Relaxed structures from a DFT study of these cases:
- (dimethylamino)dimethyl(octyl)silane adsorbed on amorphous Al2O3 with 7.2 OH per nm²
- the reaction O-H* + SiMe2(nOct)(NMe2) → O-SiMe2(nOct)* + HNMe2 (SiMe2(nOct)(NMe2) = (dimethylamino)dimethyl(octyl)silane) on amorphous Al2O3 with 7.2 OH per nm²
- the reaction SiMe2(nOct)(NMe2) → SiMe2(nOct)* + NMe2* (SiMe2(nOct)(NMe2) = (dimethylamino)dimethyl(octyl)silane) on amorphous Al2O3 with 7.2 OH per nm²

They can include metastable forms and reference structures, such as a clean host or a free molecule. Learned potentials proposed many of the starting structures, and made any amorphous part.

A slab (Al72C12H57NO122Si), relaxed in r2SCAN+rVV10 with the first 104 atoms held:
265
Lattice="14.9465 0 0 -0.4733 14.8365 0 0 0 35" pbc="T T F"
H 10.179 3.767 6
H 2.469 11.185 6
H 1.038 0.044 6.198
H 8.275 7.462 6.198
H 3.041 3.541 6.731
H 10.277 10.959 6.731
O 0.355 0.411 6.761
O 10.582 3.503 6.828
O 7.592 7.829 6.761
O 2.872 10.921 6.828
H 12.92 3.476 7.071
H 5.21 10.894 7.071
O 3.419 3.941 7.52
O 10.655 11.36 7.52
H 5.532 0.909 7.611
H 12.769 8.327 7.611
O 12.959 4.206 7.703
H 6.51 6.627 7.696
O 5.249 11.624 7.703
H 13.746 14.045 7.696
O 0.908 3.279 7.923
O 9.609 5.759 7.856
O 8.144 10.697 7.923
O 1.899 13.177 7.856
O 2.869 1.349 8.008
O 5.553 1.782 8.013
O 10.106 8.767 8.008
O 12.79 9.2 8.013
O 9.796 0.95 8.106
Al 0.861 1.464 8.097
Al 9.611 2.621 8.104
O 7.967 3.343 8.13
Al 11.228 4.802 8.081
O 2.086 8.368 8.106
Al 8.097 8.882 8.097
Al 1.901 10.039 8.104
O 0.257 10.761 8.13
Al 3.518 12.22 8.081
O 6.422 5.827 8.281
O 13.659 13.245 8.281
Al 8.092 5.105 8.485
Al 0.382 12.523 8.485
Al 4.02 2.601 8.626
O 11.853 6.381 8.639
Al 11.257 10.019 8.626
O 4.143 13.8 8.639
O 14.058 1.818 8.656
O 6.348 9.236 8.656
Al 2.06 4.405 8.78
Al 10.14 7.227 8.85
Al 9.296 11.824 8.78
Al 2.43 14.646 8.85
Al 14.329 3.702 8.858
Al 6.62 11.12 8.858
O 3.364 5.818 9.201
O 10.6 13.236 9.201
Al 6.812 2.434 9.336
O 10.482 3.667 9.326
Al 14.048 9.853 9.336
O 2.772 11.086 9.326
Al 10.332 0.011 9.432
O 1.192 0.202 9.424
Al 2.622 7.429 9.432
O 8.428 7.62 9.424
O 5.396 3.583 9.509
O 0.506 5.039 9.528
Al 5.085 5.312 9.5
O 12.633 11.001 9.509
O 7.743 12.458 9.528
Al 12.322 12.73 9.5
O 2.82 3.28 9.972
O 10.057 10.698 9.972
Al 12.64 7.015 10.114
Al 4.93 14.433 10.114
O 6.635 0.832 10.174
Al 13.199 1.684 10.16
O 8.344 5.219 10.245
O 13.872 8.251 10.174
Al 5.489 9.102 10.16
O 0.634 12.638 10.245
O 11.574 0.961 10.329
O 3.864 8.38 10.329
O 13.266 3.426 10.36
O 5.556 10.844 10.36
O 3.74 0.205 10.503
O 10.977 7.623 10.503
O 8.234 2.634 10.619
O 0.524 10.052 10.619
Al 7.493 6.852 10.739
O 1.411 7.275 10.674
Al -0.216 14.27 10.739
O 8.648 14.694 10.674
Al 9.451 3.925 10.782
Al 1.741 11.344 10.782
O 5.783 6.028 10.955
O 13.02 13.446 10.955
O 13.334 5.786 11.122
O 5.624 13.205 11.122
Al 0.322 5.853 11.183
Al 7.559 13.271 11.183
O 14.385 0.993 11.252
O 6.675 8.411 11.252
Al 7.978 1.094 11.604
Al 0.268 8.512 11.604
Al 2.66 3.552 11.641
Al 9.896 10.971 11.643
Al 12.512 4.328 11.701
Al 4.803 11.747 11.7
O 10.706 4.464 11.955
O 2.999 11.879 11.952
Al 2.94 0.41 12.088
Al 11.052 0.921 12.084
Al 10.176 7.831 12.087
Al 3.341 8.338 12.084
O 1.126 4.377 12.19
O 8.62 6.932 12.212
O 8.357 11.796 12.188
O 0.909 14.354 12.211
O 4.006 4.337 12.491
O 11.235 11.761 12.503
O 9.552 1.702 12.568
O 2.822 2.099 12.576
O 0.145 6.921 12.62
O 1.843 9.122 12.566
O 10.047 9.517 12.575
O 7.383 14.338 12.622
O 12.363 2.045 12.666
Al 5.187 5.748 12.695
O 4.657 9.458 12.67
Al 12.422 13.172 12.689
O 6.638 1.693 12.765
O 13.876 9.116 12.769
Al 13.958 1.243 12.898
Al 6.25 8.655 12.899
O 3.725 6.92 13.064
O 10.96 14.341 13.068
O 11.38 7.197 13.179
O 3.672 14.608 13.177
O 6.657 4.768 13.317
O 13.881 12.191 13.321
O 12.704 4.532 13.511
O 6.236 7.067 13.539
O 4.996 11.946 13.511
O 13.467 14.489 13.531
Al 7.826 6.292 13.715
Al 0.11 13.713 13.714
Al 5.424 0.786 13.778
Al 6.653 3.11 13.822
Al 10.842 4.869 13.811
Al 12.662 8.21 13.782
Al 13.887 10.533 13.83
Al 3.129 12.279 13.807
Al 0.687 3.845 13.872
Al 7.917 11.267 13.866
O 14.491 2.513 13.961
Al 3.679 3.432 14.037
O 6.788 9.92 13.97
Al 10.913 10.862 14.051
Al 9.488 2.057 14.31
Al 0.343 6.883 14.325
Al 1.773 9.477 14.31
O 1.403 12.585 14.33
Al 7.577 14.3 14.328
O 9.114 5.168 14.355
O 5.069 2.453 14.494
Al 12.561 2.796 14.463
O 10.799 3.179 14.538
O 12.301 9.877 14.496
Al 4.849 10.204 14.463
O 3.093 10.591 14.537
H 8.698 4.263 14.667
H 0.982 11.679 14.659
O 8.076 2.921 14.801
O 2.066 3.134 14.781
O 0.112 5.207 14.802
O 0.371 10.354 14.795
O 9.293 10.56 14.781
O 7.343 12.624 14.806
O 1.322 0.048 14.93
O 9.498 0.337 14.882
O 4.012 5.086 14.884
Al 3.501 6.973 14.935
O 13.629 7.221 14.917
O 8.579 7.47 14.926
O 1.79 7.757 14.873
O 11.214 12.509 14.914
Al 10.742 14.402 14.94
O 5.915 14.638 14.92
Al 13.173 5.439 15.091
Al 5.456 12.855 15.092
O 12.311 1.102 15.18
O 4.601 8.511 15.189
O 11.401 5.761 15.334
O 3.678 13.163 15.337
Al 8.768 9.075 15.637
Al 1.552 1.646 15.651
H 4.132 5.012 15.846
O 13.119 3.796 15.942
Al 9.903 6.56 15.863
O 5.41 11.208 15.938
H 11.266 12.452 15.885
Al 2.156 13.942 15.858
H 12.652 0.983 16.075
H 4.984 8.38 16.066
O 3.058 0.883 16.331
H 13.924 3.41 16.347
O 10.298 8.348 16.326
H 6.211 10.822 16.351
H 6.371 4.381 16.476
O 3.541 6.634 16.681
O 10.813 14.091 16.696
O 0.359 2.201 16.786
O 7.574 9.599 16.787
H 3.729 1.183 16.951
H 5.715 1.673 17.035
H 10.878 8.644 17.027
H 8.829 2.797 17.288
O 9.286 5.952 17.341
H 3.069 7.208 17.283
O 1.426 13.273 17.258
H 10.272 14.61 17.29
C 6.285 4.679 17.527
H 4.494 14.032 17.519
H 0.229 1.699 17.592
H 9.402 5.029 17.562
H 7.481 9.116 17.611
H 1.72 12.44 17.624
H 5.255 5.001 17.705
H 6.942 5.539 17.674
H 3.875 11.624 17.935
C 5.75 1.756 18.13
H 3.408 9.151 18.2
H 7.172 0.147 18.277
C 8.609 2.807 18.36
H 4.73 1.985 18.482
H 6.162 12.503 18.518
Si 6.805 3.25 18.606
C 4.753 14.129 18.58
C 6.221 0.434 18.742
H 5.65 10.084 18.734
H 8.845 1.816 18.755
H 9.276 3.517 18.855
H 5.165 7.533 19.005
C 4.23 11.672 18.97
C 5.264 12.786 19.084
H 3.815 14.382 19.089
C 3.765 9.182 19.239
C 4.78 10.31 19.365
H 3.583 7.035 19.585
C 4.331 7.828 19.648
H 3.364 11.916 19.598
H 6.437 0.57 19.81
H 4.72 4.576 19.892
H 2.887 9.418 19.851
H 5.586 12.885 20.128
N 6.576 3.666 20.269
H 5.154 10.345 20.396
C 5.287 4.148 20.721
H 4.696 7.859 20.677
H 8.331 2.774 20.993
H 4.677 3.351 21.174
C 7.366 3.128 21.354
H 5.409 4.936 21.475
H 6.865 2.288 21.862
H 7.555 3.898 22.112

A slab (Al72C10H50O122Si), relaxed in r2SCAN+rVV10 with the first 104 atoms held:
255
Lattice="14.9465 0 0 -0.4733 14.8365 0 0 0 35" pbc="T T F"
H 10.179 3.767 6
H 2.469 11.185 6
H 1.038 0.044 6.198
H 8.275 7.462 6.198
H 3.041 3.541 6.731
H 10.277 10.959 6.731
O 0.355 0.411 6.761
O 10.582 3.503 6.828
O 7.592 7.829 6.761
O 2.872 10.921 6.828
H 12.92 3.476 7.071
H 5.21 10.894 7.071
O 3.419 3.941 7.52
O 10.655 11.36 7.52
H 5.532 0.909 7.611
H 12.769 8.327 7.611
O 12.959 4.206 7.703
H 6.51 6.627 7.696
O 5.249 11.624 7.703
H 13.746 14.045 7.696
O 0.908 3.279 7.923
O 9.609 5.759 7.856
O 8.144 10.697 7.923
O 1.899 13.177 7.856
O 2.869 1.349 8.008
O 5.553 1.782 8.013
O 10.106 8.767 8.008
O 12.79 9.2 8.013
O 9.796 0.95 8.106
Al 0.861 1.464 8.097
Al 9.611 2.621 8.104
O 7.967 3.343 8.13
Al 11.228 4.802 8.081
O 2.086 8.368 8.106
Al 8.097 8.882 8.097
Al 1.901 10.039 8.104
O 0.257 10.761 8.13
Al 3.518 12.22 8.081
O 6.422 5.827 8.281
O 13.659 13.245 8.281
Al 8.092 5.105 8.485
Al 0.382 12.523 8.485
Al 4.02 2.601 8.626
O 11.853 6.381 8.639
Al 11.257 10.019 8.626
O 4.143 13.8 8.639
O 14.058 1.818 8.656
O 6.348 9.236 8.656
Al 2.06 4.405 8.78
Al 10.14 7.227 8.85
Al 9.296 11.824 8.78
Al 2.43 14.646 8.85
Al 14.329 3.702 8.858
Al 6.62 11.12 8.858
O 3.364 5.818 9.201
O 10.6 13.236 9.201
Al 6.812 2.434 9.336
O 10.482 3.667 9.326
Al 14.048 9.853 9.336
O 2.772 11.086 9.326
Al 10.332 0.011 9.432
O 1.192 0.202 9.424
Al 2.622 7.429 9.432
O 8.428 7.62 9.424
O 5.396 3.583 9.509
O 0.506 5.039 9.528
Al 5.085 5.312 9.5
O 12.633 11.001 9.509
O 7.743 12.458 9.528
Al 12.322 12.73 9.5
O 2.82 3.28 9.972
O 10.057 10.698 9.972
Al 12.64 7.015 10.114
Al 4.93 14.433 10.114
O 6.635 0.832 10.174
Al 13.199 1.684 10.16
O 8.344 5.219 10.245
O 13.872 8.251 10.174
Al 5.489 9.102 10.16
O 0.634 12.638 10.245
O 11.574 0.961 10.329
O 3.864 8.38 10.329
O 13.266 3.426 10.36
O 5.556 10.844 10.36
O 3.74 0.205 10.503
O 10.977 7.623 10.503
O 8.234 2.634 10.619
O 0.524 10.052 10.619
Al 7.493 6.852 10.739
O 1.411 7.275 10.674
Al -0.216 14.27 10.739
O 8.648 14.694 10.674
Al 9.451 3.925 10.782
Al 1.741 11.344 10.782
O 5.783 6.028 10.955
O 13.02 13.446 10.955
O 13.334 5.786 11.122
O 5.624 13.205 11.122
Al 0.322 5.853 11.183
Al 7.559 13.271 11.183
O 14.385 0.993 11.252
O 6.675 8.411 11.252
Al 7.978 1.094 11.604
Al 0.268 8.512 11.604
Al 2.662 3.557 11.643
Al 9.898 10.972 11.642
Al 12.511 4.328 11.703
Al 4.801 11.746 11.702
O 10.705 4.465 11.954
O 2.996 11.883 11.951
Al 2.935 0.416 12.084
Al 11.049 0.919 12.084
Al 10.178 7.829 12.089
Al 3.342 8.34 12.085
O 1.128 4.374 12.202
O 8.621 6.931 12.211
O 8.361 11.793 12.193
O 0.908 14.353 12.209
O 4.005 4.337 12.506
O 11.238 11.757 12.503
O 9.551 1.701 12.57
O 2.815 2.103 12.577
O 0.147 6.919 12.622
O 1.841 9.119 12.569
O 10.056 9.518 12.577
O 7.387 14.34 12.616
O 12.36 2.044 12.663
Al 5.186 5.75 12.69
O 4.652 9.469 12.662
Al 12.423 13.169 12.689
O 6.64 1.706 12.754
O 13.875 9.113 12.769
Al 13.955 1.242 12.898
Al 6.242 8.661 12.899
O 3.729 6.923 13.068
O 10.963 14.339 13.067
O 11.382 7.191 13.178
O 3.671 14.612 13.161
O 6.645 4.771 13.328
O 13.878 12.188 13.324
O 12.698 4.536 13.514
O 6.234 7.07 13.534
O 4.988 11.954 13.513
O 13.472 14.489 13.537
Al 5.428 0.787 13.749
Al 7.822 6.293 13.713
Al 0.115 13.714 13.711
Al 6.648 3.111 13.829
Al 10.838 4.871 13.812
Al 12.665 8.201 13.782
Al 13.882 10.529 13.831
Al 3.122 12.292 13.806
Al 0.693 3.827 13.886
Al 7.92 11.259 13.874
O 14.477 2.514 13.961
O 6.776 9.928 13.968
Al 10.907 10.845 14.046
Al 3.669 3.425 14.051
Al 9.484 2.057 14.313
O 9.109 5.165 14.346
Al 0.347 6.871 14.326
Al 1.774 9.475 14.313
O 1.392 12.579 14.333
Al 7.585 14.291 14.319
O 5.062 2.442 14.49
Al 12.557 2.795 14.46
O 10.797 3.18 14.536
O 12.298 9.867 14.499
Al 4.844 10.221 14.463
O 3.085 10.6 14.535
H 0.972 11.668 14.646
H 8.69 4.257 14.662
O 8.074 2.925 14.802
O 2.062 3.094 14.81
O 0.115 5.196 14.808
O 0.366 10.347 14.8
O 9.292 10.537 14.788
O 7.347 12.62 14.805
O 1.352 0.053 14.921
O 9.5 0.334 14.88
O 3.951 5.078 14.914
Al 3.508 6.98 14.942
O 13.631 7.213 14.918
O 8.573 7.466 14.924
O 1.792 7.752 14.88
O 11.196 12.498 14.913
Al 10.74 14.397 14.938
O 5.92 14.635 14.874
Al 13.166 5.436 15.095
Al 5.449 12.869 15.092
O 12.305 1.099 15.179
O 4.603 8.524 15.175
O 11.388 5.762 15.344
O 3.667 13.196 15.325
Al 1.548 1.622 15.706
Al 8.755 9.06 15.657
O 13.109 3.795 15.944
H 4.001 5.011 15.885
Al 9.865 6.523 15.874
O 5.392 11.228 15.945
H 11.233 12.442 15.884
Al 2.145 13.943 15.885
H 4.995 8.389 16.047
H 12.639 0.986 16.078
H 13.912 3.404 16.349
O 10.25 8.306 16.392
H 6.195 10.84 16.353
O 2.965 0.859 16.568
O 3.596 6.666 16.695
O 10.813 14.087 16.698
O 0.308 2.185 16.792
O 7.539 9.604 16.773
H 5.885 0.649 16.988
H 4.909 3.263 17.085
H 10.828 8.598 17.097
O 9.177 5.866 17.301
H 3.106 7.218 17.303
O 1.472 13.201 17.282
H 10.238 14.578 17.285
H 1.474 12.248 17.37
H 9.298 4.946 17.529
H 6.869 13.519 17.484
H 4.523 14.064 17.452
H 0.152 1.691 17.598
H 7.469 9.185 17.633
H 3.303 3.668 17.739
C 5.347 0.197 17.83
H 8.213 0.138 17.901
C 4.203 3.064 17.896
Si 3.813 1.244 17.979
C 7.155 14.154 18.335
H 8.947 13.053 18.7
H 4.662 3.416 18.823
H 6.679 11.666 18.815
C 5.875 14.74 18.948
H 8.923 10.687 18.991
C 8.025 13.29 19.242
H 9.005 8.145 19.297
C 2.747 0.848 19.448
H 1.886 14.668 19.361
H 6.6 0.803 19.52
H 1.903 1.538 19.527
H 6.811 9.339 19.591
C 7.342 11.975 19.634
H 5.435 14.034 19.658
C 8.324 10.841 19.898
H 8.326 13.846 20.137
C 8.594 8.341 20.292
C 7.643 9.531 20.282
H 3.319 0.928 20.376
H 6.698 12.117 20.507
H 8.095 7.425 20.611
H 9.032 11.128 20.685
H 9.433 8.52 20.968
H 7.174 9.643 21.265

A slab (Al72C10H50O122Si), relaxed in r2SCAN+rVV10 with the first 104 atoms held:
255
Lattice="14.9465 0 0 -0.4733 14.8365 0 0 0 35" pbc="T T F"
H 10.179 3.767 6
H 2.469 11.185 6
H 1.038 0.044 6.198
H 8.275 7.462 6.198
H 3.041 3.541 6.731
H 10.277 10.959 6.731
O 0.355 0.411 6.761
O 10.582 3.503 6.828
O 7.592 7.829 6.761
O 2.872 10.921 6.828
H 12.92 3.476 7.071
H 5.21 10.894 7.071
O 3.419 3.941 7.52
O 10.655 11.36 7.52
H 5.532 0.909 7.611
H 12.769 8.327 7.611
O 12.959 4.206 7.703
H 6.51 6.627 7.696
O 5.249 11.624 7.703
H 13.746 14.045 7.696
O 0.908 3.279 7.923
O 9.609 5.759 7.856
O 8.144 10.697 7.923
O 1.899 13.177 7.856
O 2.869 1.349 8.008
O 5.553 1.782 8.013
O 10.106 8.767 8.008
O 12.79 9.2 8.013
O 9.796 0.95 8.106
Al 0.861 1.464 8.097
Al 9.611 2.621 8.104
O 7.967 3.343 8.13
Al 11.228 4.802 8.081
O 2.086 8.368 8.106
Al 8.097 8.882 8.097
Al 1.901 10.039 8.104
O 0.257 10.761 8.13
Al 3.518 12.22 8.081
O 6.422 5.827 8.281
O 13.659 13.245 8.281
Al 8.092 5.105 8.485
Al 0.382 12.523 8.485
Al 4.02 2.601 8.626
O 11.853 6.381 8.639
Al 11.257 10.019 8.626
O 4.143 13.8 8.639
O 14.058 1.818 8.656
O 6.348 9.236 8.656
Al 2.06 4.405 8.78
Al 10.14 7.227 8.85
Al 9.296 11.824 8.78
Al 2.43 14.646 8.85
Al 14.329 3.702 8.858
Al 6.62 11.12 8.858
O 3.364 5.818 9.201
O 10.6 13.236 9.201
Al 6.812 2.434 9.336
O 10.482 3.667 9.326
Al 14.048 9.853 9.336
O 2.772 11.086 9.326
Al 10.332 0.011 9.432
O 1.192 0.202 9.424
Al 2.622 7.429 9.432
O 8.428 7.62 9.424
O 5.396 3.583 9.509
O 0.506 5.039 9.528
Al 5.085 5.312 9.5
O 12.633 11.001 9.509
O 7.743 12.458 9.528
Al 12.322 12.73 9.5
O 2.82 3.28 9.972
O 10.057 10.698 9.972
Al 12.64 7.015 10.114
Al 4.93 14.433 10.114
O 6.635 0.832 10.174
Al 13.199 1.684 10.16
O 8.344 5.219 10.245
O 13.872 8.251 10.174
Al 5.489 9.102 10.16
O 0.634 12.638 10.245
O 11.574 0.961 10.329
O 3.864 8.38 10.329
O 13.266 3.426 10.36
O 5.556 10.844 10.36
O 3.74 0.205 10.503
O 10.977 7.623 10.503
O 8.234 2.634 10.619
O 0.524 10.052 10.619
Al 7.493 6.852 10.739
O 1.411 7.275 10.674
Al -0.216 14.27 10.739
O 8.648 14.694 10.674
Al 9.451 3.925 10.782
Al 1.741 11.344 10.782
O 5.783 6.028 10.955
O 13.02 13.446 10.955
O 13.334 5.786 11.122
O 5.624 13.205 11.122
Al 0.322 5.853 11.183
Al 7.559 13.271 11.183
O 14.385 0.993 11.252
O 6.675 8.411 11.252
Al 7.978 1.094 11.604
Al 0.268 8.512 11.604
Al 2.662 3.554 11.642
Al 9.9 10.971 11.643
Al 12.512 4.328 11.703
Al 4.799 11.747 11.701
O 10.706 4.465 11.953
O 2.995 11.888 11.952
Al 2.939 0.412 12.087
Al 11.05 0.92 12.083
Al 10.177 7.829 12.088
Al 3.339 8.341 12.082
O 1.128 4.374 12.198
O 8.62 6.932 12.211
O 8.365 11.796 12.192
O 0.91 14.353 12.209
O 4.005 4.338 12.498
O 11.242 11.756 12.504
O 9.551 1.701 12.569
O 2.823 2.1 12.576
O 0.147 6.92 12.622
O 1.841 9.124 12.567
O 10.056 9.517 12.576
O 7.382 14.339 12.619
O 12.362 2.045 12.665
Al 5.184 5.751 12.69
O 4.651 9.473 12.656
Al 12.426 13.168 12.69
O 6.64 1.699 12.763
O 13.874 9.113 12.77
Al 13.956 1.242 12.898
Al 6.241 8.661 12.897
O 3.727 6.925 13.062
O 10.966 14.34 13.065
O 11.379 7.187 13.18
O 3.67 14.606 13.175
O 6.646 4.772 13.324
O 13.882 12.188 13.325
O 12.701 4.537 13.513
O 6.233 7.071 13.534
O 4.987 11.964 13.511
O 13.476 14.489 13.538
Al 7.821 6.294 13.712
Al 0.119 13.714 13.713
Al 5.428 0.786 13.768
Al 6.649 3.112 13.828
Al 10.841 4.877 13.81
Al 12.662 8.202 13.783
Al 13.884 10.529 13.832
Al 3.127 12.306 13.81
Al 0.69 3.833 13.881
Al 7.922 11.262 13.871
O 14.482 2.513 13.961
Al 3.673 3.43 14.044
O 6.776 9.933 13.955
Al 10.91 10.85 14.049
Al 9.487 2.061 14.312
O 9.111 5.17 14.347
Al 0.346 6.875 14.327
Al 1.775 9.481 14.31
O 1.398 12.583 14.338
Al 7.582 14.296 14.321
Al 4.843 10.222 14.449
O 5.063 2.446 14.492
Al 12.557 2.796 14.461
O 10.799 3.184 14.534
O 12.299 9.868 14.5
O 3.087 10.607 14.533
H 0.98 11.673 14.65
H 8.691 4.257 14.66
O 8.079 2.934 14.797
O 2.064 3.105 14.796
O 0.115 5.2 14.808
O 0.367 10.349 14.801
O 9.293 10.54 14.789
O 7.35 12.623 14.806
O 1.36 0.053 14.92
O 9.498 0.337 14.879
O 3.965 5.084 14.898
Al 3.505 6.982 14.936
O 13.63 7.214 14.918
O 8.567 7.469 14.924
O 1.792 7.757 14.873
O 11.202 12.501 14.91
Al 10.739 14.4 14.934
O 5.921 14.639 14.904
Al 13.166 5.437 15.097
Al 5.455 12.865 15.096
O 12.303 1.099 15.179
O 4.603 8.525 15.166
O 11.389 5.76 15.347
O 3.679 13.198 15.349
Al 1.55 1.63 15.684
Al 8.763 9.061 15.658
O 13.113 3.793 15.944
H 4.035 5.011 15.867
Al 9.86 6.517 15.869
O 5.406 11.216 15.925
H 11.229 12.454 15.884
Al 2.162 13.96 15.898
H 5.023 8.385 16.024
H 12.595 1.001 16.095
H 13.918 3.403 16.345
H 6.217 10.826 16.318
O 10.257 8.301 16.382
O 2.986 0.878 16.542
O 3.58 6.655 16.684
O 10.805 14.092 16.695
O 0.327 2.201 16.783
O 7.549 9.619 16.769
H 4.847 3.399 17.048
H 10.837 8.588 17.086
H 5.853 0.476 17.178
O 9.159 5.867 17.293
H 3.171 7.26 17.301
O 1.481 13.233 17.3
H 10.162 14.509 17.267
H 1.492 12.282 17.405
H 3.156 3.774 17.477
H 9.276 4.948 17.528
H 0.186 1.712 17.595
H 7.385 9.145 17.587
C 4.052 3.222 17.777
H 6.62 13.1 17.849
Si 3.74 1.395 17.961
H 5.036 8.601 18.143
C 5.369 0.509 18.162
H 5.372 10.935 18.254
H 4.208 13.285 18.257
H 4.385 3.649 18.727
H 6.003 1.172 18.768
C 4.883 13.953 18.804
C 6.283 13.343 18.869
H 4.958 6.309 19.071
H 6.596 6.94 19.205
C 5.053 8.466 19.233
H 6.981 14.104 19.236
H 2.211 0.033 19.325
C 5.45 10.969 19.344
C 2.588 1.056 19.384
H 1.74 1.745 19.384
C 5.568 7.072 19.556
H 4.011 8.569 19.557
H 6.94 9.438 19.595
H 4.438 11.188 19.702
H 7.435 11.724 19.665
C 6.405 12.093 19.738
C 5.879 9.593 19.841
H 4.475 14.022 19.819
H 3.104 1.181 20.34
H 5.56 6.89 20.634
H 6.251 12.363 20.789
H 5.829 9.544 20.935
